Relaxed surfaces of Zn2S10SrY11 (P21/m)

Miller indices refer to the conventional cell with roughly a = 6.9 Å, b = 11.9 Å, c = 13.8 Å, beta = 109.5°. A slab's termination, or an adsorbate's site, needn't be the most stable one. Unless it was free, the lattice is the bulk crystal's, which may come from another functional.

A (10-2) slab with S30Sr3Y33 beyond the crystal's formula (S80Sr8Y88Zn10), relaxed in r2SCAN:
186
Lattice="15.9002 0 0 0 23.9135 0 0 0 23.9708" pbc="T T F"
Sr 14.882 8.931 7.605
Zn 5.002 14.942 7.6
S 12.808 18.821 7.618
S 1.105 18.881 7.646
Sr 14.883 20.961 7.579
S 12.808 23.089 7.632
S 8.85 2.996 7.706
S 12.805 6.814 7.665
S 1.12 6.868 7.692
S 4.947 6.908 7.696
S 8.933 6.957 7.729
S 4.946 10.901 7.693
S 8.954 10.926 7.71
S 1.105 11.008 7.668
S 12.805 11.059 7.654
S 8.943 14.939 7.701
S 4.945 18.989 7.67
S 8.952 18.956 7.675
S 8.932 22.945 7.693
S 1.12 23.026 7.672
S 4.947 22.99 7.676
S 0.996 2.995 7.775
S 0.913 14.941 7.773
Y 6.941 8.932 7.944
Y 6.949 12.899 7.942
Y 3.018 12.964 7.942
Y 3.017 16.924 7.931
Y 6.947 16.986 7.926
Y 10.811 16.977 7.94
Y 6.937 20.961 7.912
Y 6.978 0.965 8.011
Y 10.791 1.006 7.972
Y 15.004 0.961 8
Y 2.989 1.055 8.027
Y 2.992 4.929 8.04
Y 6.977 5.02 8.028
Y 10.791 4.986 7.998
Y 15 5.024 8.018
Y 3.023 8.924 7.977
Y 10.905 8.925 8.045
Y 10.812 12.903 7.967
Y 14.984 12.852 7.997
Y 14.986 17.035 7.979
Y 3.025 20.969 7.959
Y 10.901 20.967 8
Sr 12.897 2.989 10.523
Sr 12.896 14.947 10.516
Y 4.97 14.951 10.513
Y 8.903 14.951 10.537
Y 12.922 18.957 10.54
Zn 14.901 20.935 10.528
Y 12.916 22.913 10.55
S 10.859 0.917 10.606
S 6.95 1.022 10.644
S 14.954 0.969 10.628
Y 1.004 2.988 10.615
Y 4.953 2.99 10.633
Y 8.908 2.986 10.554
S 14.953 5.007 10.65
S 10.856 5.058 10.638
Y 4.989 6.944 10.605
Y 1.007 6.965 10.604
Y 8.899 6.986 10.626
Y 12.916 6.975 10.581
S 3.005 8.958 10.595
Zn 6.917 8.951 10.641
Zn 14.898 8.958 10.557
Y 0.998 10.939 10.588
Y 8.905 10.91 10.611
Y 12.923 10.938 10.573
Y 4.997 10.958 10.584
S 2.986 12.914 10.618
S 10.853 12.863 10.604
S 14.955 12.921 10.623
S 6.962 12.955 10.606
Y 1.003 14.947 10.604
S 6.963 16.944 10.589
S 2.983 16.983 10.606
S 10.856 17.033 10.573
S 14.956 16.973 10.602
Y 4.995 18.932 10.559
Y 0.999 18.955 10.567
Y 8.91 18.985 10.581
S 3.006 20.934 10.58
Zn 6.918 20.941 10.607
S 10.92 20.938 10.629
Y 1.007 22.926 10.583
Y 4.987 22.947 10.582
Y 8.902 22.903 10.596
S 2.988 0.97 10.664
S 2.988 5.006 10.678
S 6.952 4.953 10.662
S 10.915 8.956 10.702
S 4.98 2.976 13.342
S 0.946 10.992 13.348
S 4.985 14.957 13.269
Zn 8.983 14.962 13.33
Y 7.001 16.928 13.344
S 0.948 18.906 13.321
S 5.044 18.856 13.333
S 12.913 18.908 13.293
S 8.948 18.961 13.309
Y 10.947 20.924 13.337
S 0.947 22.944 13.342
S 8.95 22.891 13.327
S 12.912 22.944 13.307
Y 2.984 1 13.421
Y 6.998 1.01 13.375
Y 10.914 0.967 13.389
Y 14.893 0.988 13.388
Zn 0.999 2.979 13.443
Zn 8.982 2.973 13.364
S 12.895 2.98 13.391
Y 6.99 4.928 13.39
Y 2.978 4.956 13.43
Y 10.906 4.981 13.412
Y 14.901 4.959 13.404
S 0.944 6.94 13.369
S 5.044 6.881 13.398
S 12.917 6.931 13.365
S 8.937 6.969 13.382
Y 6.997 8.962 13.434
Y 14.898 8.966 13.366
S 8.938 10.958 13.365
S 12.914 10.999 13.353
S 5.047 11.051 13.367
Y 2.978 12.976 13.397
Y 6.995 13.004 13.359
Y 10.903 12.955 13.387
Y 14.902 12.975 13.383
Zn 1.002 14.956 13.414
S 12.895 14.955 13.376
Y 2.984 16.939 13.389
Y 14.893 16.948 13.367
Y 10.911 16.97 13.366
Sr 3.003 20.924 13.448
Y 6.992 20.928 13.417
Y 14.896 20.926 13.356
S 5.042 22.996 13.364
Sr 3.004 8.967 13.455
Y 10.93 8.963 13.458
Y 4.995 14.988 15.926
Y 8.923 18.894 15.942
Y 12.908 18.985 15.931
Y 12.911 22.859 15.944
Y 4.999 2.947 15.97
Y 12.875 2.944 16.011
Y 0.914 6.878 15.992
Y 5.089 6.937 16.03
Y 8.953 6.927 16.044
Y 12.883 6.989 16.04
Y 12.882 10.949 16.029
Y 5.089 11.011 16.004
Y 8.952 11.014 16.029
Y 0.916 11.062 15.974
Y 8.959 14.981 16.026
Y 12.877 14.989 15.994
Y 0.9 18.89 15.953
Y 5.109 18.927 15.973
Y 5.109 22.908 15.999
Y 8.922 22.949 15.959
Y 0.896 22.953 15.97
Y 8.963 2.952 16.058
S 14.987 8.972 16.197
S 6.967 16.957 16.241
S 14.904 20.918 16.195
S 3.093 0.825 16.339
S 10.953 0.924 16.295
S 14.78 0.887 16.299
S 6.968 0.969 16.278
S 10.955 4.925 16.301
S 6.948 4.957 16.296
S 14.795 5.032 16.325
S 6.957 8.974 16.27
S 3.095 12.854 16.317
S 14.795 12.905 16.303
S 6.946 12.987 16.261
S 10.954 13.013 16.277
S 10.953 17.006 16.274
S 14.78 17.045 16.279
S 3.095 17.099 16.306
S 7.051 20.918 16.265
Sr 1.018 2.953 16.392
S 3.093 5.092 16.353
Zn 10.899 8.972 16.371
Sr 1.018 14.983 16.366

A (10-2) slab with S30Sr3Y33 beyond the crystal's formula (S80Sr8Y88Zn10), relaxed in r2SCAN:
186
Lattice="15.9002 0 0 0 23.9135 0 0 0 24.0638" pbc="T T F"
S 3.112 8.963 7.608
Zn 14.939 8.951 7.649
S 10.831 0.889 7.72
S 6.918 0.97 7.746
Sr 12.907 2.983 7.713
S 10.832 5.083 7.715
S 10.841 12.846 7.718
S 14.972 12.893 7.7
Sr 12.908 14.951 7.708
S 6.928 16.972 7.749
S 14.977 17.01 7.706
S 10.84 17.054 7.722
S 3.103 20.929 7.746
Zn 14.949 20.941 7.659
S 3.026 1.008 7.817
S 15.004 0.978 7.785
S 3.025 4.954 7.814
S 6.917 4.998 7.751
S 15.001 4.987 7.782
S 10.808 8.959 7.767
S 3.063 12.949 7.77
S 6.929 12.932 7.753
S 3.061 16.956 7.775
S 10.812 20.933 7.761
Y 12.914 7.003 7.949
Y 12.915 10.907 7.938
Y 1.036 10.959 7.946
Y 1.041 14.955 7.948
Y 12.915 18.989 7.939
Y 12.913 22.883 7.949
Y 8.869 2.983 7.98
Y 1.042 6.941 7.966
Y 4.964 6.919 8.047
Y 4.991 10.994 8.045
Y 8.877 14.952 7.98
Y 1.045 18.94 7.979
Y 1.05 22.945 8
Y 4.978 2.979 8.143
Y 8.894 6.958 8.063
Y 8.9 10.973 8.065
Y 5.013 14.955 8.119
Y 4.985 18.903 8.076
Y 8.897 18.929 8.067
Y 8.891 22.924 8.065
Y 4.961 22.967 8.075
Y 1.059 2.976 8.293
Y 14.902 8.948 10.511
Y 14.893 20.944 10.508
Y 3.046 0.954 10.639
Y 10.902 1 10.621
Y 14.865 0.961 10.602
S 12.917 2.985 10.615
Y 3.047 5.017 10.638
Y 10.898 4.973 10.623
Y 14.856 5.009 10.595
S 0.957 6.899 10.633
S 12.89 6.931 10.614
Sr 2.982 8.956 10.556
Y 10.935 8.955 10.597
S 0.948 11.006 10.622
S 12.903 10.999 10.605
Y 10.892 12.958 10.621
Y 14.906 12.973 10.584
S 12.895 14.95 10.619
Zn 1.007 14.952 10.593
Y 10.893 16.939 10.619
Y 14.904 16.928 10.593
S 12.899 18.895 10.606
Y 10.932 20.938 10.591
S 12.89 22.961 10.615
Y 6.971 1.008 10.667
Zn 8.951 2.985 10.67
Y 6.974 4.956 10.668
S 5.046 6.908 10.703
S 8.938 6.989 10.701
Y 6.956 8.959 10.664
S 8.94 10.932 10.701
S 5.037 11.029 10.701
Y 2.999 12.954 10.654
Y 6.985 12.972 10.67
Zn 8.954 14.948 10.668
Y 3.004 16.942 10.659
Y 6.983 16.929 10.668
S 0.961 18.903 10.66
S 5.035 18.879 10.73
S 8.946 18.959 10.703
Y 6.974 20.934 10.67
S 8.944 22.905 10.702
S 0.969 22.966 10.673
S 5.039 22.966 10.729
S 4.966 2.987 10.806
S 4.982 14.947 10.786
Sr 2.993 20.934 10.766
S 14.848 0.947 13.335
Sr 0.993 2.979 13.298
S 14.851 5.035 13.334
S 14.904 8.967 13.278
S 14.92 20.927 13.258
S 3.017 0.948 13.391
S 6.997 0.953 13.449
S 10.942 1.008 13.361
Y 12.912 2.979 13.394
S 3.025 5.011 13.404
S 10.941 4.955 13.361
Y 0.982 6.971 13.405
Y 8.994 6.974 13.445
Y 12.903 6.984 13.396
S 6.991 8.964 13.445
Zn 10.932 8.965 13.396
Y 12.902 10.941 13.394
Y 0.987 10.96 13.41
Y 8.995 10.956 13.442
S 3.038 12.907 13.441
S 14.849 12.884 13.362
S 10.946 12.982 13.363
Y 12.93 14.955 13.399
S 10.949 16.925 13.363
S 3.029 17.014 13.43
S 6.997 16.982 13.45
S 14.84 17.006 13.36
Y 0.94 18.897 13.426
Y 8.988 18.941 13.441
Y 12.912 18.958 13.396
S 6.969 20.929 13.449
Zn 10.935 20.928 13.394
Y 8.984 22.913 13.443
Y 12.916 22.905 13.397
Y 0.94 22.96 13.425
Y 8.954 2.975 13.472
S 6.987 5.019 13.458
Y 4.982 6.986 13.47
Zn 2.98 8.962 13.471
Y 4.98 10.94 13.48
S 6.984 12.914 13.459
Sr 1.004 14.957 13.507
Y 8.952 14.959 13.467
Y 5.03 18.904 13.469
Y 5.021 22.952 13.461
Y 4.994 2.969 13.556
Y 4.985 14.966 13.553
Y 2.927 20.938 15.771
Y 14.873 8.958 15.944
Y 14.908 20.934 15.921
Y 14.926 0.947 15.988
Y 10.995 0.99 15.999
Y 10.99 4.984 15.997
Y 14.902 5.011 15.988
Y 10.986 12.941 15.999
Y 14.896 12.919 16.019
Y 10.992 16.955 16.001
Y 14.923 16.994 16.017
Y 2.936 0.969 16.064
Y 6.973 1.03 16.115
Y 6.971 4.925 16.125
Y 2.942 4.973 16.084
Y 2.945 8.959 16.115
Y 11.009 8.962 16.084
Y 2.95 12.955 16.118
Y 6.971 13.006 16.126
Y 6.972 16.91 16.115
Y 2.944 16.973 16.098
Y 11.017 20.931 16.084
S 0.961 18.96 16.25
S 0.96 22.906 16.247
S 0.883 2.984 16.318
S 9.075 2.981 16.303
S 9.047 6.86 16.342
S 12.958 6.942 16.315
S 0.925 6.957 16.289
S 0.923 10.964 16.294
S 12.958 10.981 16.311
S 9.045 11.068 16.346
S 9.078 14.954 16.297
S 9.054 18.831 16.349
S 4.885 18.926 16.282
S 12.97 18.916 16.313
S 4.882 22.935 16.279
S 12.969 22.943 16.318
S 9.055 23.024 16.344
Zn 4.937 2.973 16.405
S 4.91 6.903 16.358
Sr 6.979 8.962 16.356
S 4.914 11.021 16.364
Zn 4.947 14.963 16.415
Sr 6.979 20.93 16.351
S 0.874 14.951 16.456

A (10-2) slab with S10Sr5Y11 beyond the crystal's formula (S80Sr12Y88Zn14), relaxed in r2SCAN:
194
Lattice="15.9002 0 0 0 23.9135 0 0 0 29.548" pbc="T T F"
Sr 2.983 8.956 7.505
Sr 2.978 20.94 7.5
Zn 3.018 20.931 10.35
Zn 3.027 8.96 10.363
S 7.118 8.965 10.375
S 14.815 12.837 10.44
Sr 0.989 14.922 10.423
S 14.838 17.007 10.428
S 7.022 20.928 10.367
S 14.838 0.935 10.463
S 3.055 0.975 10.49
S 7.029 1.028 10.495
S 10.906 1.051 10.52
Sr 0.989 3.013 10.468
S 3.056 5.033 10.493
S 7.048 5.005 10.514
S 10.912 5.017 10.518
S 14.816 5.09 10.47
S 14.773 8.963 10.54
S 3.058 12.896 10.458
S 7.049 12.929 10.494
S 10.913 12.916 10.5
S 7.03 16.909 10.472
S 10.906 16.888 10.502
S 3.057 16.967 10.453
Zn 10.922 20.928 10.46
Y 0.978 10.911 10.643
Y 5.031 18.923 10.633
Y 0.979 18.97 10.619
S 14.855 20.93 10.555
Y 0.98 22.889 10.643
Y 5.024 3.015 10.707
Y 12.867 3.013 10.732
Y 0.978 7.014 10.667
Y 5.041 6.964 10.685
Y 5.039 10.966 10.666
Y 5.024 14.921 10.675
Y 12.868 14.922 10.709
Y 8.985 18.897 10.702
Y 12.88 18.92 10.723
Y 5.032 22.931 10.651
Y 12.878 22.932 10.731
Y 8.984 22.954 10.711
Y 8.982 6.954 10.809
Y 12.874 6.967 10.832
Y 8.983 10.98 10.797
Y 12.873 10.965 10.821
Y 8.978 3.022 10.879
Y 8.981 14.913 10.858
Y 2.993 1.03 13.347
S 0.992 6.953 13.347
Y 2.983 8.97 13.296
Sr 6.982 8.972 13.317
S 0.991 10.986 13.322
Y 2.984 12.963 13.323
S 0.982 14.935 13.335
Zn 4.989 14.934 13.322
Y 2.991 16.902 13.313
Y 14.896 16.925 13.348
S 0.994 18.896 13.297
S 4.932 18.888 13.319
Y 2.988 20.92 13.286
Sr 6.998 20.92 13.29
Y 10.952 20.921 13.327
Y 14.893 20.921 13.348
S 0.993 22.95 13.322
S 4.931 22.956 13.339
Y 6.964 1.02 13.408
Y 14.892 1.008 13.379
Y 10.984 1.053 13.43
S 0.983 2.998 13.405
Zn 4.988 3 13.353
Zn 12.954 3.003 13.418
Y 2.987 4.976 13.355
Y 6.979 4.994 13.42
Y 10.98 4.968 13.448
Y 14.886 5.006 13.388
S 4.927 6.944 13.375
Y 10.952 8.968 13.429
Y 14.894 8.968 13.354
S 4.927 10.995 13.353
S 9.03 11.033 13.448
Y 6.98 12.942 13.397
Y 14.889 12.934 13.359
Y 10.981 12.965 13.43
Zn 12.953 14.932 13.396
Y 6.965 16.915 13.383
Y 10.985 16.885 13.41
S 9.026 18.822 13.39
S 12.925 18.931 13.393
S 12.925 22.914 13.405
S 9.027 23.022 13.402
S 8.962 2.999 13.529
S 9.03 6.907 13.462
S 12.922 7 13.469
S 12.922 10.937 13.454
S 8.966 14.936 13.512
S 2.992 8.977 16.036
S 2.996 20.915 16.019
S 2.932 0.892 16.146
S 14.934 1 16.143
Y 0.973 7.028 16.138
Y 0.977 10.949 16.119
S 2.929 12.881 16.1
S 14.937 12.977 16.094
Y 1.007 14.946 16.119
S 14.937 16.914 16.079
S 2.929 17.007 16.086
Y 0.979 18.946 16.1
Y 4.98 18.92 16.128
S 10.975 20.915 16.144
Zn 14.905 20.91 16.13
Y 0.975 22.86 16.118
Y 4.994 22.893 16.14
S 7.028 0.958 16.209
S 10.965 0.964 16.226
Y 1.006 2.993 16.221
Y 12.965 2.993 16.2
S 7.026 5.026 16.229
S 14.934 4.982 16.155
S 2.932 5.091 16.158
Y 4.993 6.999 16.165
Y 8.968 7.011 16.235
Y 12.963 6.989 16.2
Zn 6.97 8.979 16.226
S 10.976 8.979 16.213
Zn 14.906 8.982 16.153
Y 4.979 10.972 16.151
Y 8.974 10.95 16.225
Y 12.97 10.979 16.189
S 7.031 12.918 16.195
S 10.968 12.928 16.226
Sr 4.976 14.942 16.232
Y 12.965 14.945 16.194
S 7.031 16.969 16.173
S 10.966 16.961 16.201
Y 8.971 18.937 16.193
Y 12.973 18.908 16.16
Zn 6.97 20.914 16.195
Y 8.965 22.883 16.201
Y 12.967 22.906 16.169
Sr 4.96 2.994 16.258
Y 8.971 2.993 16.262
S 10.965 5.018 16.251
Y 8.976 14.943 16.252
Y 2.978 9 18.69
Y 14.985 12.949 18.727
Y 14.985 16.946 18.716
Y 2.976 16.96 18.739
Y 2.98 20.892 18.669
Y 2.975 0.96 18.837
Y 14.98 0.982 18.817
Y 2.973 5.016 18.846
Y 14.978 4.993 18.825
Y 14.991 8.992 18.839
Y 2.976 12.933 18.751
Y 6.934 20.899 18.841
Y 14.992 20.9 18.816
Y 6.927 0.983 18.897
Y 10.979 1.024 18.905
Y 10.98 4.944 18.929
Y 6.927 4.991 18.915
Y 6.935 8.993 18.873
Y 6.919 12.948 18.882
Y 10.98 13.003 18.905
Y 6.918 16.95 18.863
Y 10.98 16.9 18.881
S 13.003 2.984 18.993
S 1.052 7.026 19.046
S 1.046 10.997 19.048
S 13.085 14.951 19.008
S 1.047 18.896 19.03
S 4.911 18.909 19.034
S 1.053 22.863 19.028
Zn 1.037 2.985 19.088
S 8.902 6.947 19.095
S 13.021 6.906 19.12
S 4.928 7.004 19.076
Sr 10.969 8.991 19.125
S 4.91 10.985 19.054
S 8.901 11.017 19.091
S 13.044 11.076 19.108
S 13.043 18.823 19.078
S 8.903 18.88 19.055
Sr 10.97 20.9 19.08
S 4.93 22.886 19.053
S 8.904 22.939 19.058
S 13.021 22.978 19.085
S 4.936 2.986 19.181
Zn 8.94 2.983 19.198
S 4.84 14.949 19.173
Zn 8.932 14.953 19.185
Sr 8.981 2.974 22.048
Sr 8.976 14.957 22.043

A (10-2) slab with S20Sr2Y22 beyond the crystal's formula (S40Sr4Y44Zn4), relaxed in r2SCAN:
92
Lattice="11.9567 0 0 0 15.9002 0 0 0 24.0638" pbc="T T F"
S 2.989 3.103 7.737
S 6.95 6.918 7.747
S 10.985 6.918 7.747
S 6.865 10.836 7.721
S 11.07 10.836 7.721
Sr 8.968 12.912 7.72
Zn 2.989 14.951 7.654
S 6.993 3.024 7.823
S 10.942 3.024 7.823
S 2.989 10.81 7.765
S 6.955 15.006 7.789
S 10.98 15.006 7.789
Y 0.978 1.049 8.001
Y 5 1.049 8.001
Y 8.968 8.867 7.979
Y 1.04 12.918 7.957
Y 4.938 12.918 7.957
Y 0.944 4.958 8.076
Y 5.034 4.958 8.076
Y 8.968 4.981 8.143
Y 0.989 8.893 8.065
Y 4.99 8.893 8.065
Y 8.968 1.057 8.295
Y 2.989 14.901 10.509
Y 6.931 3.048 10.642
Y 11.004 3.048 10.642
Y 2.989 10.946 10.594
Y 6.984 10.899 10.62
Y 10.951 10.899 10.62
S 0.956 12.892 10.621
S 5.023 12.892 10.621
S 8.968 12.921 10.617
Y 6.936 14.864 10.605
Y 10.999 14.864 10.605
S 0.946 0.968 10.672
S 5.032 0.968 10.672
S 0.948 5.036 10.727
S 5.03 5.036 10.727
Y 2.989 6.962 10.676
Y 6.99 6.968 10.66
Y 10.945 6.968 10.66
S 1.015 8.944 10.7
S 4.963 8.944 10.7
Zn 8.968 8.951 10.668
Sr 2.989 2.987 10.755
S 8.968 4.967 10.806
Sr 8.968 0.999 13.309
S 2.989 14.919 13.258
S 6.927 14.85 13.336
S 11.009 14.85 13.336
Y 0.953 0.938 13.422
Y 5.025 0.938 13.422
S 6.924 3.018 13.392
S 11.011 3.018 13.392
S 2.989 6.965 13.446
S 6.934 6.995 13.442
S 11.001 6.995 13.442
Y 1.006 8.987 13.444
Y 4.973 8.987 13.444
Zn 2.989 10.935 13.396
S 6.993 10.942 13.364
S 10.942 10.942 13.364
Y 1.011 12.919 13.404
Y 4.967 12.919 13.404
Y 8.968 12.924 13.388
Y 0.957 5.022 13.459
Y 5.021 5.022 13.459
Y 8.968 8.941 13.47
Y 8.968 4.986 13.555
Y 2.989 2.929 15.769
Y 2.989 14.906 15.921
Y 6.967 10.993 15.999
Y 10.968 10.993 15.999
Y 6.922 14.928 15.987
Y 11.013 14.928 15.987
Y 6.957 2.937 16.063
Y 10.979 2.937 16.063
Y 7.019 6.968 16.107
Y 10.917 6.968 16.107
Y 2.989 11.019 16.085
S 1.014 0.962 16.241
S 4.964 0.962 16.241
S 8.968 0.883 16.327
S 0.977 4.88 16.275
S 5.001 4.88 16.275
Sr 2.989 6.974 16.344
S 0.886 9.05 16.342
S 5.092 9.05 16.342
S 8.968 9.076 16.299
S 0.972 12.968 16.317
S 5.007 12.968 16.317
Zn 8.968 4.936 16.409

A (10-2) slab with S20Sr2Y22 beyond the crystal's formula (S40Sr4Y44Zn4), relaxed in r2SCAN:
92
Lattice="11.9567 0 0 0 15.9002 0 0 0 23.9708" pbc="T T F"
S 0.851 12.802 7.639
S 5.128 12.802 7.639
Sr 2.989 14.887 7.599
S 0.916 1.129 7.679
S 5.063 1.129 7.679
S 0.953 4.948 7.67
S 5.025 4.948 7.67
S 8.968 8.844 7.695
S 0.992 8.927 7.697
S 4.987 8.927 7.697
S 8.968 1 7.766
Y 2.989 6.934 7.92
Y 2.989 3.037 7.979
Y 7.011 2.995 8.025
Y 10.924 2.995 8.025
Y 6.922 6.973 8.011
Y 11.013 6.973 8.011
Y 6.965 10.786 7.966
Y 10.97 10.786 7.966
Y 2.989 10.885 8.012
Y 6.915 15.014 7.997
Y 11.02 15.014 7.997
Y 8.968 8.907 10.541
Sr 8.968 12.896 10.507
Zn 2.989 14.906 10.547
Y 0.997 1.016 10.588
Y 4.981 1.016 10.588
Y 8.968 1.005 10.603
S 2.989 3.009 10.602
Y 0.976 4.986 10.582
Y 5.003 4.986 10.582
Y 8.968 4.958 10.614
Zn 2.989 6.912 10.618
S 6.995 6.952 10.643
S 10.94 6.952 10.643
Y 1.023 8.897 10.598
Y 4.955 8.897 10.598
S 2.989 10.916 10.643
S 6.888 10.856 10.602
S 11.047 10.856 10.602
Y 1.009 12.922 10.554
Y 4.97 12.922 10.554
S 6.944 14.955 10.623
S 10.991 14.955 10.623
S 6.947 2.989 10.663
S 10.988 2.989 10.663
S 0.966 0.945 13.348
S 5.012 0.945 13.348
S 8.968 4.984 13.328
S 1.017 8.948 13.328
S 4.962 8.948 13.328
S 0.969 12.911 13.307
S 5.01 12.911 13.307
Zn 8.968 0.994 13.424
Y 6.987 2.978 13.417
Y 10.948 2.978 13.417
S 0.91 5.044 13.369
S 5.068 5.044 13.369
Y 2.989 6.993 13.429
Y 7.001 7.003 13.373
Y 10.934 7.003 13.373
Zn 8.968 8.988 13.353
Y 2.989 10.942 13.357
Y 6.954 10.915 13.389
Y 10.981 10.915 13.389
S 8.968 12.892 13.369
Y 2.989 14.895 13.368
Y 6.975 14.884 13.383
Y 10.96 14.884 13.383
Sr 2.989 3.005 13.464
Y 1.033 12.905 15.946
Y 4.945 12.905 15.946
Y 0.937 0.886 15.974
Y 5.042 0.886 15.974
Y 8.968 5.015 15.959
Y 0.987 5.115 16.004
Y 4.992 5.115 16.004
Y 0.944 8.928 15.96
Y 5.034 8.928 15.96
Y 8.968 12.864 15.992
Y 8.968 8.967 16.051
S 2.989 14.9 16.205
S 6.829 3.098 16.332
S 11.106 3.098 16.332
S 6.97 6.973 16.274
S 10.965 6.973 16.274
S 2.989 7.056 16.276
S 6.931 10.952 16.301
S 11.004 10.952 16.301
S 6.894 14.771 16.292
S 11.041 14.771 16.292
Sr 8.968 1.014 16.372

A (10-2) slab with S10Sr3Y11 beyond the crystal's formula (S40Sr6Y44Zn6), relaxed in r2SCAN:
96
Lattice="11.9567 0 0 0 15.9002 0 0 0 29.548" pbc="T T F"
Sr 2.989 2.988 7.496
Sr 8.968 0.98 10.441
Zn 2.989 3.03 10.355
S 2.989 7.126 10.372
S 6.874 14.814 10.446
S 11.061 14.814 10.446
S 6.937 3.059 10.466
S 10.999 3.059 10.466
S 6.971 7.057 10.504
S 10.965 7.057 10.504
S 6.955 10.915 10.501
S 10.98 10.915 10.501
S 2.989 14.772 10.533
Y 1.036 0.977 10.641
Y 4.943 0.977 10.641
Y 0.979 5.039 10.662
Y 4.999 5.039 10.662
Y 8.968 5.035 10.69
Y 8.968 12.861 10.718
Y 0.958 8.988 10.79
Y 5.02 8.988 10.79
Y 0.976 12.873 10.815
Y 5.002 12.873 10.815
Y 8.968 8.998 10.869
S 0.966 0.992 13.319
S 5.013 0.992 13.319
S 8.968 0.978 13.348
Y 2.989 2.979 13.289
Y 6.998 2.99 13.327
Y 10.938 2.99 13.327
S 0.958 4.929 13.346
S 5.02 4.929 13.346
Zn 8.968 4.995 13.336
Sr 2.989 6.98 13.308
Y 2.989 14.897 13.345
Y 6.973 6.984 13.403
Y 10.962 6.984 13.403
S 0.924 9.033 13.442
S 5.055 9.033 13.442
Y 2.989 10.958 13.422
Y 7 10.979 13.432
Y 10.935 10.979 13.432
S 1.016 12.921 13.449
S 4.963 12.921 13.449
Zn 8.968 12.948 13.406
Y 6.967 14.884 13.361
Y 10.968 14.884 13.361
S 8.968 8.967 13.525
S 2.989 2.992 16.023
Y 1.022 0.979 16.116
Y 4.957 0.979 16.116
Y 8.968 1 16.126
S 6.902 2.926 16.106
S 11.033 2.926 16.106
Y 0.995 4.974 16.145
Y 4.983 4.974 16.145
Zn 2.989 14.911 16.142
S 6.994 14.938 16.099
S 10.941 14.938 16.099
Sr 8.968 4.979 16.24
Zn 2.989 6.964 16.212
S 6.936 7.03 16.202
S 10.999 7.03 16.202
Y 1.019 8.969 16.221
Y 4.959 8.969 16.221
S 2.989 10.98 16.2
S 6.944 10.967 16.229
S 10.991 10.967 16.229
Y 0.989 12.975 16.187
Y 4.989 12.975 16.187
Y 8.968 12.961 16.203
Y 8.968 8.979 16.259
Y 2.989 2.96 18.679
Y 6.955 14.985 18.733
Y 10.98 14.985 18.733
Y 6.936 2.97 18.758
Y 10.999 2.97 18.758
Y 2.989 14.997 18.831
Y 2.989 6.924 18.858
Y 6.957 6.92 18.886
Y 10.978 6.92 18.886
Y 7.014 10.981 18.907
Y 10.921 10.981 18.907
S 0.977 1.043 19.047
S 5.002 1.043 19.047
S 0.992 4.902 19.044
S 4.986 4.902 19.044
S 8.968 13.087 19.015
S 0.958 8.9 19.082
S 5.02 8.9 19.082
Sr 2.989 10.978 19.107
S 0.896 13.045 19.102
S 5.083 13.045 19.102
S 8.968 4.833 19.176
Zn 8.968 8.928 19.193
Sr 8.968 8.97 22.052
